Relaxed structures: KVCl6

In KVCl6, every K atom was replaced by Rb or Cs. Each began in the structure of KVCl6, and the atoms and the lattice relaxed within its symmetry.

KVCl6 (F-43m), relaxed in AM05 (Quantum ESPRESSO):
{"group": "F-43m", "cell": {"a": 9.936}, "sites": [["Cl", "24g", 0.0231, 0.25, 0.25], ["K", "4a", 0, 0, 0], ["V", "4c", 0.25, 0.25, 0.25]]}

RbVCl6 (F-43m), relaxed in PBEsol (VASP):
{"group": "F-43m", "cell": {"a": 9.738}, "sites": [["Cl", "24g", 0.0185, 0.25, 0.25], ["Rb", "4a", 0, 0, 0], ["V", "4c", 0.25, 0.25, 0.25]]}

RbVCl6 (F-43m), relaxed in r2SCAN (VASP):
{"group": "F-43m", "cell": {"a": 9.832}, "sites": [["Cl", "24g", 0.0197, 0.25, 0.25], ["Rb", "4a", 0, 0, 0], ["V", "4c", 0.25, 0.25, 0.25]]}

CsVCl6 (F-43m), relaxed in AM05 (Quantum ESPRESSO):
{"group": "F-43m", "cell": {"a": 10.505}, "sites": [["Cl", "24g", 0.0353, 0.25, 0.25], ["Cs", "4a", 0, 0, 0], ["V", "4c", 0.25, 0.25, 0.25]]}

RbVCl6 (F-43m), held on the lattice of KVCl6, relaxed in HSE06 (VASP):
{"group": "F-43m", "cell": {"a": 9.885}, "sites": [["Cl", "24g", 0.0228, 0.25, 0.25], ["Rb", "4a", 0, 0, 0], ["V", "4c", 0.25, 0.25, 0.25]]}

RbVCl6 (F-43m), held on the lattice of KVCl6, relaxed in PBEsol (VASP):
{"group": "F-43m", "cell": {"a": 9.574}, "sites": [["Cl", "24g", 0.0148, 0.25, 0.25], ["Rb", "4a", 0, 0, 0], ["V", "4c", 0.25, 0.25, 0.25]]}

RbVCl6 (F-43m), held on the lattice of KVCl6, relaxed in r2SCAN (VASP):
{"group": "F-43m", "cell": {"a": 9.663}, "sites": [["Cl", "24g", 0.0159, 0.25, 0.25], ["Rb", "4a", 0, 0, 0], ["V", "4c", 0.25, 0.25, 0.25]]}
